Relaxed structures: P-3m1 Ti2O(10-10) on C2/c Lu2SiO5(20-1)

8 cells of Ti2O(10-10) on 2 of Lu2SiO5(20-1), with [0001] along [112]; the film is strained by +4.2% and −3.2% in the plane and +0.2% along its normal. The learned potential PET-MAD placed the film on the substrate, for up to three pairs of terminations. DFT then relaxed up to 6 Å on each side of the interface, with the rest of the substrate held and the rest of the film rigid, and the same atoms of each slab alone.

The interface (48 Lu, 160 O, 24 Si and 80 Ti atoms), relaxed in r2SCAN+rVV10:
312
Lattice="3.282 8.7169 0 -13.1278 0 0 0 0 48" pbc="T T F"
O -10.131 0.601 7.441
O -3.567 0.601 7.441
O -6.24 5.476 7.999
O 0.324 5.476 7.999
O -9.437 3.024 8.356
O -2.873 3.024 8.356
Lu -8.291 4.913 8.398
Lu -1.727 4.913 8.398
O -8.335 7.113 8.423
O -1.771 7.113 8.423
Si -10.434 1.709 8.537
Si -3.87 1.709 8.537
Lu -6.257 7.59 8.615
Lu 0.307 7.59 8.615
O -4.15 8.329 8.89
O 2.414 8.329 8.89
O -11.947 2.218 8.959
O -5.383 2.218 8.959
Lu -7.648 1.732 9.448
Lu -1.085 1.732 9.448
O -10.045 5.723 9.447
O -3.481 5.723 9.447
Si -9.582 7.3 9.436
Si -3.018 7.3 9.436
Lu -5.235 4.478 9.562
Lu 1.329 4.478 9.562
O -9.819 0.991 9.925
O -3.255 0.991 9.925
O -7.363 3.899 9.965
O -0.799 3.899 9.965
O -5.846 6.454 10.572
O 0.718 6.454 10.572
O -9.018 7.797 10.874
O -2.454 7.797 10.874
O -7.179 1.605 11.458
O -0.615 1.605 11.458
Lu -11.449 1.026 11.651
Lu -4.885 1.026 11.651
O -11.72 3.58 11.793
O -5.156 3.58 11.793
Lu -7.352 3.77 12.122
Lu -0.788 3.77 12.122
Si -6.002 6.829 12.124
Si 0.562 6.829 12.124
O -9.349 4.668 12.248
O -2.785 4.668 12.248
O -6.626 8.3 12.379
O -0.062 8.3 12.379
O -9.883 2.142 12.784
O -3.319 2.142 12.784
Lu -9.028 6.755 12.848
Lu -2.464 6.755 12.848
Si -10.454 3.656 12.853
Si -3.89 3.656 12.853
O -6.996 5.783 12.866
O -0.432 5.783 12.866
O -4.647 6.9 13.046
O 1.917 6.9 13.046
Lu -8.164 0.752 13.194
Lu -1.6 0.752 13.194
O -12.484 0.198 13.41
O -5.92 0.198 13.41
O -7.547 2.742 14.016
O -0.983 2.742 14.016
O -10.829 4.096 14.36
O -4.265 4.096 14.36
O -9.202 6.641 14.965
O -2.638 6.641 14.965
Lu -4.882 6.087 15.181
Lu 1.682 6.087 15.181
O -4.647 8.655 15.329
O 1.917 8.655 15.329
Lu -12.31 0.083 15.527
Lu -5.746 0.083 15.527
Si -7.172 3.183 15.522
Si -0.608 3.183 15.522
O -10.315 1.014 15.666
O -3.751 1.014 15.666
O -6.602 4.699 15.65
O -0.038 4.699 15.65
O -6.095 2.159 16.176
O 0.469 2.159 16.176
O -6.526 7.191 16.191
O 0.038 7.191 16.191
Lu -10.664 3.09 16.315
Lu -4.1 3.09 16.315
Si -5.956 8.707 16.319
Si 0.608 8.707 16.319
O -8.481 3.234 16.513
O -1.917 3.234 16.513
Lu -8.246 5.803 16.661
Lu -1.682 5.803 16.661
O -10.489 5.249 16.877
O -3.926 5.249 16.877
O -8.863 7.794 17.482
O -2.299 7.794 17.482
O -8.863 0.431 17.826
O -2.299 0.431 17.826
O -10.489 2.975 18.432
O -3.925 2.975 18.432
Lu -8.246 2.421 18.648
Lu -1.682 2.421 18.648
O -8.481 4.99 18.796
O -1.917 4.99 18.796
Lu -10.664 5.135 18.994
Lu -4.1 5.135 18.994
Si -9.238 8.234 18.989
Si -2.674 8.234 18.989
O -6.526 1.033 19.117
O 0.038 1.033 19.117
O -6.095 6.066 19.133
O 0.469 6.066 19.133
O -10.315 7.21 19.642
O -3.751 7.21 19.642
O -6.602 3.526 19.658
O -0.038 3.526 19.658
Si -7.172 5.042 19.786
Si -0.608 5.042 19.786
Lu -5.746 8.141 19.781
Lu 0.818 8.141 19.781
O -7.929 8.286 19.979
O -1.365 8.286 19.979
Lu -11.446 2.138 20.127
Lu -4.882 2.138 20.127
O -9.202 1.584 20.343
O -2.638 1.584 20.343
O -10.829 4.128 20.949
O -4.265 4.128 20.949
O -7.547 5.482 21.293
O -0.983 5.482 21.293
O -5.92 8.027 21.898
O 0.643 8.027 21.898
Lu -8.164 7.473 22.114
Lu -1.6 7.473 22.114
O -11.211 1.325 22.262
O -4.647 1.325 22.262
Lu -9.025 1.48 22.449
Lu -2.455 1.473 22.457
O -7.028 2.421 22.492
Si -10.426 4.572 22.451
Si -3.888 4.57 22.459
O -0.462 2.411 22.593
O -9.868 6.089 22.557
O -3.333 6.103 22.554
O -9.358 3.551 23.129
O -2.771 3.56 23.051
O -9.827 8.589 23.099
O -3.255 8.613 23.131
Si -12.528 1.379 23.249
Si -5.974 1.42 23.199
Lu -0.824 4.494 23.231
Lu -7.307 4.464 23.264
O 1.373 4.652 23.425
O -5.165 4.615 23.472
Lu 1.566 7.151 23.541
Lu -4.938 7.182 23.584
O -7.175 6.616 23.796
O -0.679 6.612 23.844
O -2.42 0.341 24.328
O -8.797 0.61 24.465
O -5.681 1.902 24.715
O -12.182 1.851 24.761
O -7.086 4.315 25.432
O -0.597 4.358 25.369
Lu -11.598 3.861 25.536
O -5.204 6.246 25.682
O 1.33 6.471 25.693
Si -2.75 0.801 25.824
O -3.263 2.337 25.781
O -2.874 7.278 25.76
Lu -5.013 3.678 25.91
Lu -7.368 6.542 25.883
O -9.314 7.588 25.877
Si -9.272 1.018 25.963
O -9.752 5.061 26.015
Lu -0.819 6.431 26.04
Lu -6.002 0.585 26.341
O -10.095 2.415 26.277
Si -10.362 6.505 26.447
O -6.966 8.567 26.459
O -3.155 4.848 26.614
Si -3.87 6.314 26.574
O -0.619 8.623 26.556
O -1.366 0.823 26.722
Lu -12.221 0.856 26.767
O -7.926 1.407 26.819
Lu -1.604 3.144 26.828
Lu -8.374 3.696 26.941
O 0.664 3.006 27.369
O -5.537 2.24 27.66
O 2.573 6.859 28.013
O -4.21 6.668 28.112
Ti 1.642 8.569 28.823
Ti -4.517 0.788 28.887
Ti -7.388 1.622 28.926
Ti -10.632 2.871 28.884
Ti -2.934 4.985 28.88
Ti -0.05 3.963 29.036
Ti -5.955 5.981 29.014
Ti -8.786 7.109 29.091
Ti -5.317 3.372 29.394
Ti -3.544 7.902 29.644
Ti -10.984 5.668 29.691
Ti -9.765 0.186 29.769
Ti -8.153 4.505 29.789
Ti -0.709 6.76 29.817
Ti -12.586 1.253 29.924
Ti -2.316 2.475 29.853
O -2.571 6.177 30.545
O -1.346 0.756 30.63
O -4.172 1.832 30.588
O -7.112 2.867 30.564
O -9.999 3.968 30.566
O 0.325 5.129 30.637
O -5.427 7.256 30.557
O -8.3 8.318 30.655
Ti -3.193 0.124 31.42
Ti -6.037 1.218 31.415
Ti -8.981 2.271 31.405
Ti -4.412 5.564 31.437
Ti -11.834 3.396 31.472
Ti -1.566 4.513 31.47
Ti -7.303 6.633 31.468
Ti 2.901 7.75 31.453
Ti -6.641 4.06 32.225
Ti -11.153 0.783 32.339
Ti -0.906 1.9 32.346
Ti -3.791 2.998 32.26
Ti -9.524 5.15 32.276
Ti 0.734 6.25 32.318
Ti -2.147 7.343 32.28
Ti -4.989 8.409 32.257
O -2.782 1.294 33.131
O -5.647 2.386 33.112
O -8.512 3.457 33.117
O -11.373 4.56 33.143
O -3.998 6.745 33.125
O -6.86 7.816 33.149
O -13.03 0.186 33.161
O -1.132 5.658 33.157
Ti -4.631 0.692 33.986
Ti -7.504 1.782 33.978
Ti -10.371 2.866 33.994
Ti -0.119 3.96 34.008
Ti -2.995 5.05 33.999
Ti -5.857 6.128 33.993
Ti -8.745 7.22 34
Ti 1.509 8.32 34.002
Ti -9.718 0.294 34.819
Ti -12.589 1.384 34.819
Ti -2.333 2.474 34.819
Ti -5.205 3.563 34.819
Ti -8.077 4.653 34.819
Ti -10.948 5.743 34.819
Ti -0.692 6.832 34.819
Ti -3.564 7.922 34.819
O -1.319 0.763 35.684
O -4.191 1.852 35.684
O -7.063 2.942 35.684
O -9.935 4.032 35.684
O 0.322 5.121 35.684
O -2.55 6.211 35.684
O -5.422 7.3 35.684
O -8.294 8.39 35.684
Ti -3.18 0.17 36.544
Ti -6.051 1.26 36.544
Ti -8.923 2.35 36.544
Ti -11.795 3.439 36.544
Ti -1.539 4.529 36.544
Ti -4.41 5.619 36.544
Ti -7.282 6.708 36.544
Ti -10.154 7.798 36.544
Ti -11.137 0.852 37.339
Ti -0.88 1.942 37.339
Ti -3.752 3.032 37.339
Ti -6.624 4.121 37.339
Ti -9.496 5.211 37.339
Ti 0.761 6.301 37.339
Ti -2.111 7.39 37.339
Ti -4.983 8.48 37.339
O -13.004 0.237 38.232
O -2.748 1.327 38.232
O -5.62 2.417 38.232
O -8.492 3.506 38.232
O -11.363 4.596 38.232
O -1.107 5.685 38.232
O -3.979 6.775 38.232
O -6.851 7.865 38.232
Ti -4.614 0.719 39.143
Ti -7.486 1.809 39.143
Ti -10.358 2.898 39.143
Ti -0.102 3.988 39.143
Ti -2.973 5.078 39.143
Ti -5.845 6.167 39.143
Ti -8.717 7.257 39.143
Ti 1.539 8.346 39.143
Ti -9.734 0.197 39.897
Ti -12.606 1.287 39.897
Ti -2.35 2.376 39.897
Ti -5.221 3.466 39.897
Ti -8.093 4.555 39.897
Ti -10.965 5.645 39.897
Ti -0.709 6.735 39.897
Ti -3.58 7.824 39.897
O -1.25 0.944 40.565
O -4.121 2.033 40.565
O -6.993 3.123 40.565
O -9.865 4.212 40.565
O 0.391 5.302 40.565
O -2.48 6.392 40.565
O -5.352 7.481 40.565
O -8.224 8.571 40.565

The strained slab of P-3m1 Ti2O(10-10) alone (40 O and 80 Ti atoms), relaxed in r2SCAN+rVV10:
120
Lattice="3.282 8.7169 0 -13.1278 0 0 0 0 25.6" pbc="T T F"
Ti -4.601 0.761 6.955
Ti -7.473 1.85 6.956
Ti -10.344 2.94 6.956
Ti -0.087 4.029 6.956
Ti -2.962 5.12 6.956
Ti -5.828 6.207 6.956
Ti -8.706 7.3 6.955
Ti 1.555 8.387 6.956
Ti -9.704 0.275 7.791
Ti -12.576 1.364 7.791
Ti -2.32 2.454 7.792
Ti -5.191 3.543 7.79
Ti -8.063 4.633 7.792
Ti -10.935 5.723 7.79
Ti -0.679 6.812 7.791
Ti -3.551 7.902 7.791
O -1.308 0.786 8.608
O -4.179 1.875 8.608
O -7.051 2.965 8.608
O -9.923 4.055 8.608
O 0.333 5.144 8.608
O -2.538 6.234 8.608
O -5.411 7.324 8.608
O -8.282 8.413 8.608
Ti -6.051 1.264 9.45
Ti -1.539 4.532 9.45
Ti -7.282 6.711 9.45
Ti -3.18 0.173 9.45
Ti -8.923 2.353 9.45
Ti -11.795 3.443 9.45
Ti -4.41 5.622 9.45
Ti -10.154 7.801 9.45
Ti -11.133 0.847 10.324
Ti -0.876 1.937 10.324
Ti -3.748 3.026 10.324
Ti -6.62 4.116 10.324
Ti -9.492 5.206 10.324
Ti 0.764 6.295 10.324
Ti -2.107 7.385 10.324
Ti -4.979 8.475 10.324
O -12.999 0.248 11.151
O -2.742 1.337 11.151
O -5.614 2.427 11.151
O -8.486 3.517 11.151
O -11.357 4.606 11.151
O -1.101 5.696 11.151
O -3.973 6.785 11.151
O -6.845 7.875 11.151
Ti -4.606 0.739 12.01
Ti -7.477 1.829 12.01
Ti -10.349 2.918 12.01
Ti -0.093 4.008 12.01
Ti -2.965 5.097 12.01
Ti -5.837 6.187 12.01
Ti -8.708 7.277 12.01
Ti 1.548 8.366 12.01
Ti -9.69 0.343 12.839
Ti -12.561 1.433 12.839
Ti -2.305 2.522 12.839
Ti -5.177 3.612 12.839
Ti -8.049 4.701 12.839
Ti -10.92 5.791 12.839
Ti -0.664 6.88 12.839
Ti -3.536 7.97 12.839
O -1.291 0.811 13.704
O -4.163 1.901 13.704
O -7.035 2.99 13.704
O -9.906 4.08 13.704
O 0.35 5.169 13.704
O -2.522 6.259 13.704
O -5.394 7.349 13.704
O -8.266 8.438 13.704
Ti -3.152 0.219 14.565
Ti -6.023 1.308 14.565
Ti -8.895 2.398 14.565
Ti -11.767 3.487 14.565
Ti -1.511 4.577 14.565
Ti -4.382 5.667 14.565
Ti -7.254 6.756 14.565
Ti -10.126 7.846 14.565
Ti -11.108 0.901 15.359
Ti -0.852 1.99 15.359
Ti -3.724 3.08 15.359
Ti -6.596 4.17 15.359
Ti -9.467 5.259 15.359
Ti 0.789 6.349 15.359
Ti -2.083 7.438 15.359
Ti -4.955 8.528 15.359
O -12.976 0.286 16.252
O -2.72 1.375 16.252
O -5.592 2.465 16.252
O -8.464 3.555 16.252
O -11.335 4.644 16.252
O -1.079 5.734 16.252
O -3.951 6.823 16.252
O -6.823 7.913 16.252
Ti -4.586 0.767 17.163
Ti -7.458 1.857 17.163
Ti -10.33 2.947 17.163
Ti -0.073 4.036 17.163
Ti -2.945 5.126 17.163
Ti -5.817 6.216 17.163
Ti -8.689 7.305 17.163
Ti 1.567 8.395 17.163
Ti -9.706 0.245 17.917
Ti -12.578 1.335 17.917
Ti -2.321 2.425 17.917
Ti -5.193 3.514 17.917
Ti -8.065 4.604 17.917
Ti -10.937 5.693 17.917
Ti -0.681 6.783 17.917
Ti -3.552 7.873 17.917
O -1.221 0.992 18.585
O -4.093 2.082 18.585
O -6.965 3.171 18.585
O -9.836 4.261 18.585
O 0.42 5.35 18.585
O -2.452 6.44 18.585
O -5.324 7.53 18.585
O -8.195 8.619 18.585

The interface (48 Lu, 160 O, 24 Si and 80 Ti atoms), relaxed in r2SCAN+rVV10:
312
Lattice="3.282 8.7169 0 -13.1278 0 0 0 0 46.08" pbc="T T F"
O -10.131 0.601 6.628
O -3.567 0.601 6.628
O -6.24 5.476 7.186
O 0.324 5.476 7.186
O -9.437 3.024 7.544
O -2.873 3.024 7.544
Lu -8.291 4.913 7.585
Lu -1.727 4.913 7.585
O -8.335 7.113 7.61
O -1.771 7.113 7.61
Si -10.434 1.709 7.724
Si -3.87 1.709 7.724
Lu -6.257 7.59 7.802
Lu 0.307 7.59 7.802
O -11.947 2.218 8.147
O -5.383 2.218 8.147
O -4.15 8.329 8.078
O 2.414 8.329 8.078
Lu -7.648 1.732 8.635
Lu -1.085 1.732 8.635
O -10.045 5.723 8.634
O -3.481 5.723 8.634
Si -9.582 7.3 8.624
Si -3.018 7.3 8.624
Lu -5.235 4.478 8.749
Lu 1.329 4.478 8.749
O -9.819 0.991 9.112
O -3.255 0.991 9.112
O -7.363 3.899 9.152
O -0.799 3.899 9.152
O -5.846 6.454 9.759
O 0.718 6.454 9.759
O -9.018 7.797 10.062
O -2.454 7.797 10.062
O -7.179 1.605 10.646
O -0.615 1.605 10.646
Lu -11.449 1.026 10.838
Lu -4.885 1.026 10.838
O -11.72 3.58 10.98
O -5.156 3.58 10.98
Lu -7.352 3.77 11.309
Lu -0.788 3.77 11.309
Si -6.002 6.829 11.312
Si 0.562 6.829 11.312
O -9.349 4.668 11.435
O -2.785 4.668 11.435
O -6.626 8.3 11.566
O -0.062 8.3 11.566
O -9.883 2.142 11.971
O -3.319 2.142 11.971
Si -10.454 3.656 12.04
Si -3.89 3.656 12.04
Lu -9.028 6.755 12.035
Lu -2.464 6.755 12.035
O -6.996 5.783 12.053
O -0.432 5.783 12.053
O -4.647 6.9 12.233
O 1.917 6.9 12.233
Lu -8.164 0.752 12.382
Lu -1.6 0.752 12.382
O -12.484 0.198 12.598
O -5.92 0.198 12.598
O -7.547 2.742 13.203
O -0.983 2.742 13.203
O -10.829 4.096 13.547
O -4.265 4.096 13.547
O -9.202 6.641 14.152
O -2.638 6.641 14.152
Lu -4.882 6.087 14.368
Lu 1.682 6.087 14.368
O -4.647 8.655 14.517
O 1.917 8.655 14.517
Lu -12.31 0.083 14.715
Lu -5.746 0.083 14.715
Si -7.172 3.183 14.71
Si -0.608 3.183 14.71
O -6.602 4.699 14.838
O -0.038 4.699 14.838
O -10.315 1.014 14.853
O -3.751 1.014 14.853
O -6.095 2.159 15.363
O 0.469 2.159 15.363
O -6.526 7.191 15.379
O 0.038 7.191 15.379
Lu -10.664 3.09 15.502
Lu -4.1 3.09 15.502
Si -5.956 8.707 15.507
Si 0.608 8.707 15.507
O -8.481 3.234 15.7
O -1.917 3.234 15.7
Lu -8.246 5.803 15.848
Lu -1.682 5.803 15.848
O -10.489 5.249 16.064
O -3.926 5.249 16.064
O -8.863 7.794 16.67
O -2.299 7.794 16.67
O -8.863 0.431 17.013
O -2.299 0.431 17.013
O -10.489 2.975 17.619
O -3.925 2.975 17.619
Lu -8.246 2.421 17.835
Lu -1.682 2.421 17.835
O -8.481 4.99 17.983
O -1.917 4.99 17.983
Lu -10.664 5.135 18.181
Lu -4.1 5.135 18.181
Si -9.238 8.234 18.176
Si -2.674 8.234 18.176
O -6.526 1.033 18.304
O 0.038 1.033 18.304
O -6.095 6.066 18.32
O 0.469 6.066 18.32
O -6.602 3.526 18.845
O -0.038 3.526 18.845
O -10.315 7.21 18.83
O -3.751 7.21 18.83
Si -7.172 5.042 18.973
Si -0.608 5.042 18.973
Lu -5.746 8.141 18.968
Lu 0.818 8.141 18.968
O -7.929 8.286 19.167
O -1.365 8.286 19.167
Lu -11.446 2.138 19.315
Lu -4.882 2.138 19.315
O -9.202 1.584 19.531
O -2.638 1.584 19.531
O -10.829 4.128 20.136
O -4.265 4.128 20.136
O -7.547 5.482 20.48
O -0.983 5.482 20.48
O -5.92 8.027 21.086
O 0.643 8.027 21.086
Lu -8.164 7.473 21.302
Lu -1.6 7.473 21.302
O -11.211 1.325 21.45
O -4.647 1.325 21.45
Lu -2.483 1.448 21.636
Lu -9.003 1.465 21.631
O -7.016 2.488 21.653
Si -10.462 4.498 21.653
Si -3.903 4.598 21.651
O -0.507 2.342 21.789
O -9.899 6.019 21.796
O -3.317 6.113 21.77
O -9.85 8.551 22.196
O -3.289 8.658 22.249
O -9.342 3.52 22.301
O -2.838 3.547 22.287
Lu -0.819 4.417 22.326
Si -12.537 1.327 22.421
Si -5.996 1.46 22.374
O 1.295 4.328 22.507
Lu -7.4 4.525 22.465
O -5.186 4.713 22.694
Lu 1.655 7.185 22.775
Lu -4.927 7.245 22.879
O -0.609 6.575 23.007
O -7.182 6.713 23.075
O -2.487 0.392 23.523
O -8.873 0.544 23.631
O -5.788 1.968 23.902
O -12.207 1.655 23.96
O -0.66 4.299 24.454
O 1.965 5.692 24.489
O -7.216 4.48 24.594
Lu -11.695 3.611 24.659
Lu -5.046 3.982 24.854
O -3.015 7.402 24.852
Si -2.876 0.799 25.036
Lu -1.088 6.353 24.995
O -9.554 7.59 25
Si -9.294 1.068 25.108
O -3.612 2.272 25.23
O -9.816 2.626 25.198
Lu -7.407 6.679 25.207
O -5.237 6.356 25.277
Lu -5.869 0.652 25.615
O -3.011 5.061 25.562
O -0.632 8.382 25.572
O -10.432 0.082 25.702
Si -10.401 6.41 25.714
O -1.488 1.056 25.792
Lu -1.74 3.25 25.921
O -7.914 1.157 26.017
Lu -12.532 0.715 26.092
Si -3.79 6.487 26.102
Lu -8.177 3.606 26.299
O 0.32 2.831 26.366
O -9.155 5.557 26.403
O 1.462 6.623 26.704
O -6.006 3.824 26.811
O -3.223 7.771 27.245
O -4.139 5.648 27.644
O -5.606 1.302 27.66
O -1.227 4.609 27.667
O -6.891 6.694 27.681
O -9.666 7.974 27.781
O -11.088 3.59 27.937
O -2.885 0.268 27.982
O -8.579 2.458 28.045
Ti -7.54 0.829 28.305
Ti 0.124 3.214 28.292
Ti -5.987 5.031 28.277
Ti 1.554 7.528 28.349
Ti -8.656 6.268 28.45
Ti -1.365 8.438 28.482
Ti -2.954 4.216 28.6
Ti -10.335 1.98 28.742
Ti -5.206 2.514 29.14
Ti -3.651 6.973 29.132
Ti -6.4 7.96 29.222
Ti -12.557 0.449 29.33
Ti -2.32 1.571 29.298
Ti -0.752 5.832 29.33
Ti -10.899 4.766 29.394
Ti -8.053 3.72 29.502
O -5.412 6.328 30.118
O -8.29 7.432 30.119
O -4.223 0.915 30.154
O -7.054 1.94 30.154
O 0.352 4.199 30.174
O -2.576 5.303 30.197
O 1.969 8.541 30.156
O -9.919 3.107 30.317
Ti -6.078 0.291 30.992
Ti -4.454 4.671 31.013
Ti -7.258 5.791 31.048
Ti -10.147 6.877 31.032
Ti 0.133 7.945 31.042
Ti -8.874 1.355 31.104
Ti -11.846 2.522 31.1
Ti -1.495 3.579 31.053
Ti -3.757 2.071 31.842
Ti -2.139 6.431 31.849
Ti -7.852 8.604 31.835
Ti -0.89 0.977 31.887
Ti -6.605 3.146 31.889
Ti 0.745 5.351 31.907
Ti -4.99 7.5 31.856
Ti -9.485 4.263 31.954
O -2.753 0.394 32.727
O -5.602 1.466 32.703
O -1.115 4.758 32.731
O -3.972 5.832 32.712
O -6.846 6.937 32.738
O -9.707 8.019 32.726
O -8.477 2.566 32.751
O -11.353 3.667 32.751
Ti -7.471 0.876 33.596
Ti -10.342 1.966 33.596
Ti -0.086 3.055 33.596
Ti -2.958 4.145 33.596
Ti -5.83 5.235 33.596
Ti -8.701 6.324 33.596
Ti 1.555 7.414 33.596
Ti -1.317 8.504 33.596
Ti -12.568 0.482 34.424
Ti -2.312 1.571 34.424
Ti -5.184 2.661 34.424
Ti -8.056 3.751 34.424
Ti -10.927 4.84 34.424
Ti -0.671 5.93 34.424
Ti -3.543 7.019 34.424
Ti -6.415 8.109 34.424
O -4.168 0.965 35.279
O -7.039 2.054 35.279
O -9.911 3.144 35.279
O 0.345 4.233 35.279
O -2.527 5.323 35.279
O -5.398 6.413 35.279
O -8.27 7.502 35.279
O 1.986 8.592 35.279
Ti -6.027 0.372 36.13
Ti -8.899 1.461 36.13
Ti -11.771 2.551 36.13
Ti -1.515 3.641 36.13
Ti -4.387 4.73 36.13
Ti -7.258 5.82 36.13
Ti -10.13 6.909 36.13
Ti 0.126 7.999 36.13
Ti -0.859 1.049 36.96
Ti -3.731 2.139 36.96
Ti -6.603 3.228 36.96
Ti -9.474 4.318 36.96
Ti 0.782 5.407 36.96
Ti -2.09 6.497 36.96
Ti -4.962 7.587 36.96
Ti -7.833 8.676 36.96
O -2.717 0.452 37.814
O -5.589 1.542 37.814
O -8.461 2.631 37.814
O -11.332 3.721 37.814
O -1.076 4.81 37.814
O -3.948 5.9 37.814
O -6.82 6.99 37.814
O -9.691 8.079 37.814
Ti -7.447 0.964 38.647
Ti -10.319 2.054 38.647
Ti -0.063 3.143 38.647
Ti -2.934 4.233 38.647
Ti -5.806 5.322 38.647
Ti -8.678 6.412 38.647
Ti 1.578 7.502 38.647
Ti -1.293 8.591 38.647
Ti -12.536 0.519 39.429
Ti -2.28 1.608 39.429
Ti -5.152 2.698 39.429
Ti -8.024 3.787 39.429
Ti -10.895 4.877 39.429
Ti -0.639 5.967 39.429
Ti -3.511 7.056 39.429
Ti -6.383 8.146 39.429

The strained slab of P-3m1 Ti2O(10-10) alone (40 O and 80 Ti atoms), relaxed in r2SCAN+rVV10:
120
Lattice="3.282 8.7169 0 -13.1278 0 0 0 0 25.6" pbc="T T F"
O -2.755 0.191 6.959
O -5.627 1.281 6.959
O -8.499 2.37 6.959
O -11.37 3.46 6.959
O -1.114 4.55 6.959
O -3.986 5.639 6.959
O -6.858 6.729 6.959
O -9.729 7.818 6.959
Ti -7.376 1 7.646
Ti -10.248 2.09 7.646
Ti 0.008 3.179 7.646
Ti -2.863 4.269 7.646
Ti -5.735 5.358 7.646
Ti -8.607 6.448 7.646
Ti 1.649 7.538 7.646
Ti -1.222 8.627 7.646
Ti -12.521 0.404 8.431
Ti -2.265 1.494 8.431
Ti -5.136 2.583 8.431
Ti -8.008 3.673 8.431
Ti -10.88 4.763 8.431
Ti -0.624 5.852 8.431
Ti -3.495 6.942 8.431
Ti -6.367 8.031 8.431
O -4.12 0.931 9.346
O -6.992 2.021 9.346
O -9.864 3.11 9.346
O 0.393 4.2 9.346
O -2.479 5.289 9.346
O -5.351 6.379 9.346
O -8.223 7.469 9.346
O 2.034 8.558 9.346
Ti -5.995 0.309 10.217
Ti -8.866 1.398 10.217
Ti -11.738 2.488 10.217
Ti -1.482 3.578 10.217
Ti -4.354 4.667 10.217
Ti -7.225 5.757 10.217
Ti -10.097 6.846 10.217
Ti 0.159 7.936 10.217
Ti -0.827 0.973 11.041
Ti -3.699 2.062 11.041
Ti -6.571 3.152 11.041
Ti -9.442 4.242 11.041
Ti 0.814 5.331 11.041
Ti -2.058 6.421 11.041
Ti -4.93 7.511 11.041
Ti -7.801 8.6 11.041
O -2.684 0.389 11.889
O -5.556 1.478 11.889
O -8.428 2.568 11.889
O -11.3 3.658 11.889
O -1.044 4.747 11.889
O -3.915 5.837 11.889
O -6.787 6.926 11.889
O -9.659 8.016 11.889
Ti -7.416 0.869 12.756
Ti -10.288 1.959 12.756
Ti -0.031 3.049 12.756
Ti -2.903 4.138 12.756
Ti -5.775 5.228 12.756
Ti -8.647 6.317 12.756
Ti 1.61 7.407 12.756
Ti -1.262 8.497 12.756
Ti -12.514 0.475 13.584
Ti -2.258 1.565 13.584
Ti -5.129 2.654 13.584
Ti -8.001 3.744 13.584
Ti -10.873 4.833 13.584
Ti -0.617 5.923 13.584
Ti -3.488 7.013 13.584
Ti -6.36 8.102 13.584
O -4.113 0.958 14.439
O -6.985 2.047 14.439
O -9.856 3.137 14.439
O 0.4 4.227 14.439
O -2.472 5.316 14.439
O -5.344 6.406 14.439
O -8.216 7.495 14.439
O 2.041 8.585 14.439
Ti -5.973 0.365 15.29
Ti -8.845 1.455 15.29
Ti -11.716 2.544 15.29
Ti -1.46 3.634 15.29
Ti -4.332 4.723 15.29
Ti -7.204 5.813 15.29
Ti -10.075 6.903 15.29
Ti 0.181 7.992 15.29
Ti -0.804 1.042 16.12
Ti -3.676 2.132 16.12
Ti -6.548 3.221 16.12
Ti -9.419 4.311 16.12
Ti 0.837 5.401 16.12
Ti -2.035 6.49 16.12
Ti -4.907 7.58 16.12
Ti -7.779 8.669 16.12
O -2.663 0.445 16.974
O -5.534 1.535 16.974
O -8.406 2.624 16.974
O -11.278 3.714 16.974
O -1.022 4.804 16.974
O -3.893 5.893 16.974
O -6.765 6.983 16.974
O -9.637 8.072 16.974
Ti -7.392 0.957 17.807
Ti -10.264 2.047 17.807
Ti -0.008 3.137 17.807
Ti -2.88 4.226 17.807
Ti -5.752 5.316 17.807
Ti -8.623 6.405 17.807
Ti 1.633 7.495 17.807
Ti -1.239 8.585 17.807
Ti -12.482 0.512 18.589
Ti -2.225 1.601 18.589
Ti -5.097 2.691 18.589
Ti -7.969 3.781 18.589
Ti -10.841 4.87 18.589
Ti -0.585 5.96 18.589
Ti -3.456 7.05 18.589
Ti -6.328 8.139 18.589
